Relaxed structures from a DFT study of Mg on Ga's site at the threading screw (c-type) dislocation in GaN (P63mc)

They can include metastable forms and reference structures, such as a clean host or a free molecule. Learned potentials proposed many of the starting structures, and made any amorphous part.

The defect in the dipole's cell (Ga335MgN336, charge -1), relaxed in r2SCAN:
672
Lattice="17.5781 -19.2567 2.5678 20.6375 19.2567 -2.5087 0 0 10.3674" pbc="T T T"
N 15.379 13.301 -1.389
N 16.966 10.536 -1.337
N 23.313 10.563 -1.303
N 24.895 13.327 -1.292
N 20.139 10.553 -1.242
N 18.545 13.314 -1.188
N 21.721 13.323 -1.161
N 23.292 16.091 -0.991
Ga 13.748 8.7 -0.915
Ga 26.523 8.728 -0.888
N 20.114 16.083 -0.947
Ga 15.345 11.453 -0.798
Ga 15.343 5.951 -0.657
Ga 24.922 5.988 -0.676
Ga 16.94 8.704 -0.682
Ga 23.33 8.728 -0.667
Ga 24.926 11.475 -0.732
Ga 20.135 8.718 -0.597
Ga 18.535 11.46 -0.618
Ga 21.731 11.47 -0.597
Ga 16.932 14.209 -0.571
Ga 18.54 5.965 -0.507
Ga 21.732 5.98 -0.51
Ga 20.127 14.213 -0.459
Ga 23.322 14.221 -0.51
N 4.25 3.237 -0.252
Ga 16.952 3.214 -0.325
Ga 20.142 3.226 -0.275
Ga 23.323 3.246 -0.34
Ga 18.515 16.956 -0.239
Ga 21.703 16.964 -0.225
Ga 12.197 0.463 0.023
Ga 15.384 0.467 -0.006
Ga 18.567 0.47 0.007
Ga 21.736 0.484 0.018
Ga 24.878 0.518 -0.003
N 32.807 3.207 0.002
N 7.496 3.23 0.058
N 9.263 0.388 0.235
Ga 2.632 2.29 0.23
Ga 23.383 -2.262 0.388
Ga 5.827 2.287 0.352
Ga 34.458 2.259 0.383
N 28.252 -3.168 0.491
Ga 13.826 -2.284 0.483
N 9.053 5.951 0.502
N 31.227 5.961 0.473
Ga 26.563 -2.237 0.624
Ga 31.254 2.237 0.646
N 29.58 3.205 0.642
N 10.621 8.705 0.696
N 29.655 8.728 0.734
Ga 24.978 -5.017 0.786
N 8.947 -3.148 0.776
N 10.738 3.216 0.809
Ga 32.872 5.015 0.848
N 7.429 -5.927 0.918
Ga 12.247 -5.026 0.906
Ga 10.635 -2.246 0.939
Ga 9.049 2.386 0.873
Ga 7.392 5.034 0.872
N 28.065 5.962 0.929
N 12.221 5.946 0.973
N 13.793 8.699 1.04
Ga 10.652 -7.773 1.139
Ga 26.566 -7.782 1.082
N 31.378 -3.167 1.15
Ga 8.982 7.782 1.15
N 26.486 8.73 1.067
Ga 28.149 -4.999 1.191
N 15.391 11.441 1.155
N 24.899 11.495 1.223
N 5.813 -3.167 1.315
N 26.496 3.176 1.341
Ga 29.715 5.017 1.31
N 15.371 5.923 1.3
N 24.903 5.956 1.279
N 16.964 8.688 1.272
N 23.314 8.721 1.287
N 18.553 11.465 1.336
Ga 29.738 -7.789 1.448
Ga 9.066 -4.987 1.362
N 13.799 3.14 1.44
Ga 10.58 5.026 1.391
N 18.551 5.935 1.448
N 21.73 5.95 1.444
N 20.138 8.708 1.357
N 21.725 11.48 1.357
N 16.976 14.225 1.383
N 23.309 14.251 1.445
Ga 7.479 -7.772 1.497
N 34.517 -3.171 1.52
Ga 29.733 -2.204 1.539
Ga 12.161 7.788 1.538
Ga 28.117 7.801 1.543
N 20.138 14.235 1.494
N 16.971 3.168 1.633
N 23.332 3.186 1.617
Ga 13.755 10.537 1.648
Ga 31.325 -5.035 1.686
N 7.163 -0.375 1.662
N 28.247 0.36 1.724
N 20.153 3.182 1.681
Ga 26.525 10.565 1.715
N 18.546 16.991 1.714
N 21.713 16.999 1.73
Ga 5.878 -5.033 1.784
N 4.164 -0.393 1.805
Ga 28.128 2.296 1.842
Ga 26.531 5.056 1.815
Ga 15.345 7.784 1.841
Ga 24.932 7.811 1.848
Ga 15.368 13.256 1.842
Ga 7.399 -2.256 1.888
N 1.022 -0.412 1.853
N 32.872 -0.377 1.871
N 36.064 -0.414 1.923
Ga 13.749 5.029 1.87
Ga 16.95 10.527 1.893
Ga 23.334 10.56 1.926
Ga 24.93 13.317 1.936
N 12.249 0.293 1.978
N 15.412 0.397 1.95
N 18.588 0.421 1.963
N 21.774 0.429 1.976
N 24.978 0.418 1.961
Ga 18.544 7.792 1.998
Ga 21.738 7.806 2.001
Ga 20.14 10.547 1.988
Ga 18.542 13.287 2.041
N 29.536 -0.283 2.054
Ga 12.228 2.221 2.056
Ga 16.948 5.042 2.099
Ga 23.337 5.061 2.085
Ga 21.734 13.302 2.068
N 18.609 -16.026 2.248
Ga 4.249 -2.281 2.187
Ga 32.899 -2.295 2.154
N 2.62 2.348 2.186
Ga 20.144 5.052 2.164
Ga 23.322 16.057 2.236
N 15.394 -16.036 2.304
N 17.016 -2.334 2.28
N 20.209 -2.323 2.264
N 23.416 -2.317 2.347
Ga 8.805 0.342 2.308
Ga 15.38 2.288 2.319
Ga 24.94 2.316 2.286
N 34.44 2.337 2.343
N 5.807 2.376 2.302
Ga 20.127 16.042 2.281
N 13.834 -2.359 2.435
Ga 18.563 2.3 2.399
Ga 21.75 2.31 2.399
N 16.998 -13.297 2.497
N 20.214 -13.29 2.505
N 18.613 -5.07 2.48
N 21.817 -5.058 2.533
N 18.608 -10.56 2.614
N 17.001 -7.811 2.64
N 20.223 -7.803 2.627
N 15.414 -5.078 2.581
N 26.649 -2.336 2.602
Ga 2.6 0.462 2.588
Ga 5.718 0.472 2.583
N 31.23 2.418 2.636
N 13.786 -13.297 2.651
N 23.427 -13.29 2.689
N 15.398 -10.557 2.674
N 21.819 -10.547 2.674
N 25.014 -5.047 2.742
Ga 17.005 -0.455 2.701
Ga 20.182 -0.447 2.705
Ga 23.371 -0.43 2.735
Ga 34.479 0.439 2.69
Ga 31.362 0.541 2.691
Ga 37.654 0.452 2.667
Ga 17.015 -16.973 2.8
N 13.805 -7.816 2.789
N 23.421 -7.798 2.751
Ga 13.845 -0.46 2.754
Ga 26.577 -0.425 2.759
N 8.965 2.269 2.828
N 7.425 5.058 2.825
N 32.844 5.073 2.804
N 12.196 -10.542 2.906
N 25.019 -10.549 2.915
N 12.23 -5.091 2.859
N 10.678 -2.422 2.899
N 26.606 -7.796 3.038
Ga 18.616 -3.207 2.978
Ga 21.804 -3.191 3.017
Ga 4.203 3.212 2.974
Ga 15.417 -14.228 3.122
Ga 18.607 -14.218 3.057
Ga 21.792 -14.218 3.144
N 10.606 -7.773 3.096
N 28.204 -5.06 3.15
Ga 15.443 -3.213 3.067
Ga 10.716 -0.537 3.109
N 9.035 7.767 3.107
Ga 17.015 -11.472 3.232
Ga 20.202 -11.465 3.236
Ga 17.027 -5.964 3.203
Ga 20.21 -5.953 3.182
Ga 25.002 -3.166 3.193
Ga 32.873 3.195 3.224
Ga 15.429 -8.723 3.337
Ga 18.614 -8.714 3.255
Ga 21.799 -8.707 3.32
Ga 23.39 -5.943 3.312
N 9.009 -4.993 3.323
Ga 7.378 3.18 3.27
N 29.631 5.031 3.271
Ga 13.831 -11.471 3.383
Ga 23.38 -11.464 3.399
N 29.787 -7.798 3.405
Ga 13.856 -5.978 3.382
Ga 12.303 -3.243 3.364
N 10.628 4.972 3.353
Ga 24.973 -8.709 3.537
N 7.432 -7.756 3.454
N 29.932 -2.483 3.482
N 12.206 7.754 3.496
N 28.067 7.794 3.5
Ga 12.241 -8.707 3.567
Ga 26.556 -5.95 3.609
N 31.417 -5.088 3.635
N 13.792 10.53 3.604
Ga 10.653 -11.47 3.678
Ga 10.658 -5.937 3.725
N 5.845 -4.983 3.742
Ga 28.192 -3.232 3.714
Ga 8.978 5.927 3.726
Ga 31.291 5.943 3.698
N 26.487 10.563 3.67
N 7.429 -2.176 3.847
N 27.955 2.253 3.796
N 13.796 4.988 3.827
N 26.461 5.044 3.77
N 15.377 7.766 3.796
N 24.895 7.804 3.802
N 16.966 10.536 3.846
N 15.379 13.301 3.794
Ga 9.066 -8.697 3.9
Ga 28.148 -8.712 3.871
Ga 29.629 3.21 3.879
Ga 10.571 8.7 3.924
N 20.139 10.553 3.941
N 23.313 10.563 3.88
N 24.895 13.327 3.892
Ga 29.747 -5.968 4.036
Ga 9.081 -3.168 3.98
N 12.242 2.18 4
Ga 10.565 3.14 4.001
N 23.305 5.042 4.038
N 18.553 7.781 3.951
N 21.725 7.797 3.954
Ga 29.705 8.718 3.961
N 18.545 13.314 3.996
N 21.721 13.324 4.023
Ga 7.48 -5.932 4.146
N 32.985 -2.269 4.102
N 4.255 -2.236 4.143
Ga 29.726 -0.704 4.129
N 16.967 5.015 4.053
N 20.139 5.03 4.117
N 24.872 2.287 4.237
Ga 12.152 5.933 4.2
Ga 28.108 5.971 4.158
N 20.114 16.083 4.237
N 23.292 16.091 4.193
N 15.383 2.25 4.273
Ga 13.748 8.7 4.268
Ga 26.523 8.727 4.295
Ga 31.39 -3.307 4.401
N 18.558 2.268 4.353
N 21.727 2.279 4.352
Ga 15.345 11.453 4.385
Ga 5.897 -3.177 4.539
N 2.644 0.497 4.541
N 5.85 0.53 4.516
Ga 15.343 5.951 4.527
Ga 24.922 5.988 4.507
Ga 16.94 8.704 4.502
Ga 23.33 8.728 4.517
Ga 24.927 11.475 4.451
N 31.307 0.406 4.646
N 34.491 0.475 4.643
N 37.67 0.487 4.621
Ga 26.505 3.256 4.568
Ga 20.135 8.718 4.587
Ga 18.535 11.46 4.566
Ga 21.731 11.47 4.587
Ga 16.932 14.209 4.613
Ga 34.522 -3.23 4.746
N 13.775 -0.506 4.71
N 16.977 -0.487 4.656
N 20.159 -0.478 4.659
N 23.315 -0.473 4.687
N 26.401 -0.475 4.719
Ga 13.742 3.201 4.662
Ga 18.54 5.965 4.677
Ga 21.732 5.98 4.673
Ga 20.127 14.213 4.724
Ga 23.322 14.221 4.674
N 17.004 -16.921 4.757
Ga 23.323 3.245 4.843
N 18.601 -3.223 4.933
Ga 7.508 -0.406 4.901
Ga 28.009 0.51 4.928
N 4.254 3.231 4.931
Ga 16.952 3.214 4.859
Ga 20.142 3.226 4.909
Ga 18.515 16.956 4.945
N 18.604 -14.178 5.011
N 15.391 -3.229 5.022
N 21.81 -3.217 4.973
Ga 4.258 -0.45 5.038
Ga 21.703 16.965 4.959
N 15.4 -14.188 5.077
N 21.806 -14.172 5.097
N 20.217 -5.954 5.13
Ga 1.056 -0.461 5.082
Ga 32.89 -0.507 5.083
Ga 36.084 -0.476 5.148
N 10.465 -0.407 5.089
N 16.996 -11.452 5.179
N 20.219 -11.445 5.182
N 18.611 -8.705 5.213
N 17.004 -5.959 5.15
N 25.021 -3.214 5.155
Ga 12.197 0.462 5.206
Ga 15.384 0.466 5.178
Ga 18.567 0.47 5.191
Ga 21.736 0.483 5.202
Ga 24.878 0.518 5.181
N 7.497 3.228 5.242
N 32.806 3.205 5.186
N 13.799 -11.449 5.338
N 15.392 -8.714 5.283
N 21.83 -8.71 5.265
N 13.795 -5.966 5.338
N 23.424 -5.962 5.269
N 12.166 -3.207 5.328
N 23.417 -11.451 5.354
N 9.264 0.387 5.418
Ga 2.633 2.289 5.413
Ga 15.414 -16.062 5.53
Ga 18.601 -16.048 5.477
N 12.194 -8.705 5.522
N 25.024 -8.717 5.493
Ga 17.008 -2.288 5.508
Ga 20.195 -2.281 5.491
Ga 5.83 2.284 5.536
N 10.604 -11.467 5.635
N 26.624 -5.955 5.568
Ga 23.383 -2.263 5.571
Ga 34.455 2.255 5.567
Ga 17.009 -13.302 5.731
Ga 20.196 -13.293 5.74
N 10.589 -5.937 5.684
Ga 18.612 -5.042 5.717
N 28.251 -3.169 5.674
Ga 13.826 -2.285 5.667
N 9.055 5.95 5.686
N 31.225 5.96 5.656
Ga 18.608 -10.557 5.844
N 28.202 -8.726 5.828
Ga 15.43 -5.042 5.818
Ga 21.796 -5.03 5.768
Ga 26.563 -2.238 5.808
Ga 31.253 2.236 5.83
N 29.58 3.205 5.826
Ga 13.832 -13.304 5.877
Ga 23.376 -13.3 5.916
Ga 15.426 -10.549 5.912
Ga 21.791 -10.541 5.912
N 9.018 -8.702 5.856
Ga 17.009 -7.792 5.869
Ga 20.216 -7.785 5.856
N 10.622 8.705 5.88
N 29.654 8.728 5.918
Ga 13.836 -7.798 6.026
Ga 23.389 -7.789 5.987
N 29.793 -5.953 5.993
Ga 24.978 -5.018 5.971
N 8.948 -3.148 5.96
N 10.739 3.216 5.993
Ga 32.87 5.014 6.032
Ga 24.977 -10.552 6.143
Ga 12.24 -10.548 6.134
N 7.429 -5.927 6.102
Ga 12.247 -5.028 6.091
Ga 10.635 -2.247 6.122
Ga 9.051 2.386 6.057
Ga 7.393 5.034 6.055
N 28.065 5.963 6.113
N 12.222 5.947 6.157
N 13.793 8.699 6.224
Ga 10.652 -7.774 6.323
Ga 26.567 -7.783 6.266
N 31.378 -3.166 6.333
Ga 8.983 7.781 6.333
N 26.486 8.73 6.251
N 15.392 11.442 6.339
Ga 28.149 -5 6.375
N 24.899 11.495 6.406
Ga 9.066 -4.988 6.546
N 5.814 -3.166 6.499
N 26.496 3.177 6.524
Ga 29.714 5.017 6.494
N 15.372 5.923 6.484
N 24.903 5.957 6.462
N 16.964 8.689 6.456
N 20.138 8.708 6.541
N 23.314 8.722 6.471
N 18.553 11.465 6.52
N 21.725 11.48 6.54
Ga 29.738 -7.789 6.632
N 13.8 3.141 6.623
Ga 10.581 5.026 6.575
N 18.551 5.936 6.631
N 21.73 5.95 6.628
N 16.976 14.225 6.567
N 23.309 14.251 6.629
Ga 7.48 -7.773 6.681
N 34.517 -3.17 6.704
Ga 29.732 -2.204 6.723
Ga 12.162 7.788 6.722
Ga 28.117 7.801 6.727
N 20.138 14.236 6.678
N 7.163 -0.374 6.846
N 16.971 3.169 6.816
N 23.332 3.187 6.8
Ga 13.756 10.537 6.832
Ga 31.325 -5.035 6.87
N 28.247 0.361 6.908
N 20.153 3.183 6.865
Ga 26.523 10.565 6.899
N 18.547 16.992 6.898
N 21.713 17 6.913
Ga 5.878 -5.033 6.967
N 1.022 -0.412 7.037
N 4.164 -0.393 6.989
Ga 28.128 2.296 7.025
Ga 26.531 5.057 6.999
Ga 15.345 7.784 7.025
Ga 24.931 7.811 7.031
Ga 15.369 13.256 7.026
Ga 7.398 -2.255 7.072
N 32.872 -0.377 7.055
N 36.064 -0.414 7.106
N 15.412 0.4 7.134
N 18.588 0.424 7.147
N 24.979 0.421 7.144
Ga 13.75 5.03 7.053
Ga 16.95 10.527 7.077
Ga 23.334 10.56 7.11
Ga 24.929 13.317 7.119
N 29.535 -0.282 7.237
N 12.248 0.296 7.161
N 21.775 0.431 7.159
Ga 12.227 2.223 7.239
Ga 18.544 7.792 7.182
Ga 21.738 7.806 7.185
Ga 20.14 10.548 7.172
Ga 18.542 13.288 7.225
Ga 32.899 -2.294 7.338
Ga 16.948 5.043 7.283
Ga 20.144 5.053 7.348
Ga 23.337 5.062 7.269
Ga 21.734 13.302 7.252
N 18.61 -16.03 7.432
Ga 4.249 -2.28 7.371
N 20.21 -2.319 7.447
N 2.62 2.349 7.37
Ga 23.322 16.057 7.42
N 15.39 -16.042 7.487
N 17.016 -2.33 7.463
N 23.42 -2.31 7.53
Ga 8.805 0.343 7.493
Ga 15.38 2.29 7.503
Ga 24.94 2.318 7.469
N 34.441 2.337 7.527
N 5.807 2.377 7.486
Ga 20.127 16.042 7.465
N 13.83 -2.351 7.618
Ga 18.563 2.302 7.583
Ga 21.75 2.311 7.582
N 16.987 -13.315 7.683
N 20.225 -13.308 7.691
N 18.614 -5.066 7.669
N 21.828 -5.038 7.719
N 13.783 -13.299 7.835
N 18.607 -10.642 7.756
N 16.929 -7.771 7.781
N 20.296 -7.761 7.768
N 15.404 -5.058 7.768
N 26.651 -2.334 7.786
Ga 2.6 0.463 7.772
Ga 5.717 0.473 7.767
N 31.23 2.419 7.82
N 23.43 -13.292 7.873
N 15.397 -10.558 7.865
N 21.82 -10.547 7.866
N 23.442 -7.798 7.94
N 25.018 -5.044 7.926
Ga 13.843 -0.455 7.937
Ga 17.005 -0.453 7.885
Ga 20.181 -0.444 7.889
Ga 23.372 -0.426 7.918
Ga 26.578 -0.423 7.942
Ga 34.479 0.439 7.874
Ga 31.362 0.541 7.875
Ga 37.654 0.453 7.85
Ga 17.014 -16.974 7.983
N 13.785 -7.817 7.977
N 12.226 -5.089 8.043
N 8.965 2.27 8.012
N 7.425 5.06 8.009
N 32.845 5.074 7.988
N 25.022 -10.551 8.099
N 12.193 -10.543 8.09
N 10.677 -2.42 8.083
Ga 18.607 -14.217 8.236
N 26.614 -7.795 8.222
Ga 18.616 -3.207 8.161
Ga 21.807 -3.181 8.201
Ga 4.203 3.214 8.158
Ga 15.412 -14.235 8.307
Ga 21.797 -14.225 8.329
N 10.599 -7.773 8.28
N 28.206 -5.059 8.333
Ga 15.44 -3.203 8.251
Ga 10.716 -0.535 8.292
N 9.034 7.768 8.292
Ga 17.028 -11.476 8.408
Ga 20.189 -11.469 8.411
Mg 18.615 -8.713 8.416
Ga 17.015 -5.972 8.377
Ga 20.221 -5.96 8.357
Ga 25.003 -3.164 8.376
Ga 32.873 3.196 8.407
Ga 15.433 -8.707 8.512
Ga 21.796 -8.69 8.494
Ga 23.391 -5.941 8.491
N 9.008 -4.992 8.507
Ga 12.302 -3.241 8.547
Ga 7.377 3.181 8.454
N 10.628 4.973 8.537
N 29.631 5.031 8.455
Ga 13.831 -11.47 8.566
Ga 23.38 -11.463 8.582
N 7.43 -7.756 8.638
N 29.79 -7.797 8.588
Ga 13.854 -5.977 8.561
Ga 24.981 -8.709 8.721
N 29.933 -2.482 8.666
N 12.206 7.754 8.68
N 28.067 7.794 8.684
Ga 12.234 -8.707 8.751
Ga 26.558 -5.949 8.792
N 31.418 -5.087 8.819
N 13.792 10.53 8.788
Ga 10.652 -11.471 8.862
Ga 10.656 -5.936 8.908
N 5.844 -4.982 8.926
Ga 28.193 -3.232 8.898
Ga 8.977 5.928 8.91
Ga 31.291 5.943 8.882
N 26.487 10.563 8.854
N 7.428 -2.174 9.031
N 27.955 2.254 8.98
N 13.796 4.989 9.011
N 26.461 5.044 8.954
N 15.377 7.766 8.98
N 24.895 7.804 8.986
Ga 9.062 -8.697 9.084
Ga 28.152 -8.712 9.055
Ga 29.629 3.211 9.063
N 18.553 7.782 9.135
N 21.725 7.797 9.138
Ga 10.57 8.701 9.107
Ga 29.705 8.718 9.144
Ga 29.748 -5.968 9.22
Ga 9.081 -3.167 9.164
N 12.242 2.181 9.184
Ga 10.565 3.14 9.185
N 16.967 5.015 9.237
N 23.305 5.042 9.222
Ga 7.479 -5.932 9.329
N 32.986 -2.268 9.286
N 4.254 -2.235 9.327
Ga 29.727 -0.703 9.313
N 20.139 5.03 9.301
Ga 28.108 5.972 9.341
N 24.872 2.287 9.42
Ga 12.152 5.933 9.384
N 15.383 2.25 9.457
N 18.558 2.269 9.537
N 21.727 2.28 9.536
Ga 31.391 -3.306 9.584
Ga 5.896 -3.177 9.723
N 2.644 0.499 9.725
N 5.849 0.533 9.7
N 16.977 -0.486 9.84
N 20.158 -0.478 9.843
N 31.307 0.408 9.83
N 34.492 0.478 9.827
N 37.671 0.488 9.804
Ga 13.742 3.201 9.846
Ga 26.505 3.256 9.752
N 17.004 -16.92 9.941
Ga 34.522 -3.229 9.93
N 13.775 -0.504 9.894
N 23.315 -0.472 9.871
N 26.401 -0.474 9.902
N 18.601 -3.222 10.117
Ga 7.506 -0.404 10.085
Ga 28.009 0.511 10.111
N 18.604 -14.177 10.193
N 15.391 -3.226 10.209
N 21.81 -3.214 10.159
Ga 4.257 -0.449 10.222
N 15.4 -14.187 10.263
N 21.806 -14.17 10.283
N 17.002 -5.963 10.34
N 20.218 -5.958 10.32
N 25.022 -3.212 10.338
Ga 1.056 -0.46 10.265
Ga 32.891 -0.506 10.267
Ga 36.085 -0.475 10.332
N 10.464 -0.405 10.272
N 17.004 -11.447 10.37
N 20.211 -11.441 10.373
N 13.8 -11.447 10.522
N 23.416 -11.449 10.537
N 15.399 -8.704 10.475
N 18.61 -8.701 10.463
N 21.822 -8.7 10.457
N 13.793 -5.962 10.52
N 23.426 -5.958 10.45
N 12.165 -3.205 10.511
Ga 15.415 -16.061 10.714
Ga 18.601 -16.047 10.659
N 12.193 -8.704 10.708
N 25.024 -8.715 10.679
Ga 17.009 -2.287 10.692
Ga 20.194 -2.281 10.675
N 10.605 -11.466 10.819
N 26.624 -5.954 10.752
Ga 17.011 -13.298 10.909
Ga 20.194 -13.289 10.917
N 10.589 -5.936 10.868
Ga 18.611 -5.043 10.89
Ga 21.796 -5.031 10.944
Ga 18.607 -10.525 11.017
N 9.018 -8.701 11.04
N 28.202 -8.726 11.012
Ga 17.032 -7.801 11.043
Ga 20.19 -7.796 11.029
Ga 15.429 -5.043 10.994
Ga 13.832 -13.302 11.06
Ga 23.376 -13.298 11.098
Ga 15.428 -10.545 11.085
Ga 21.789 -10.537 11.085
Ga 13.837 -7.794 11.202
Ga 23.387 -7.786 11.163
N 29.793 -5.952 11.177
Ga 24.976 -10.551 11.326
Ga 12.241 -10.547 11.317
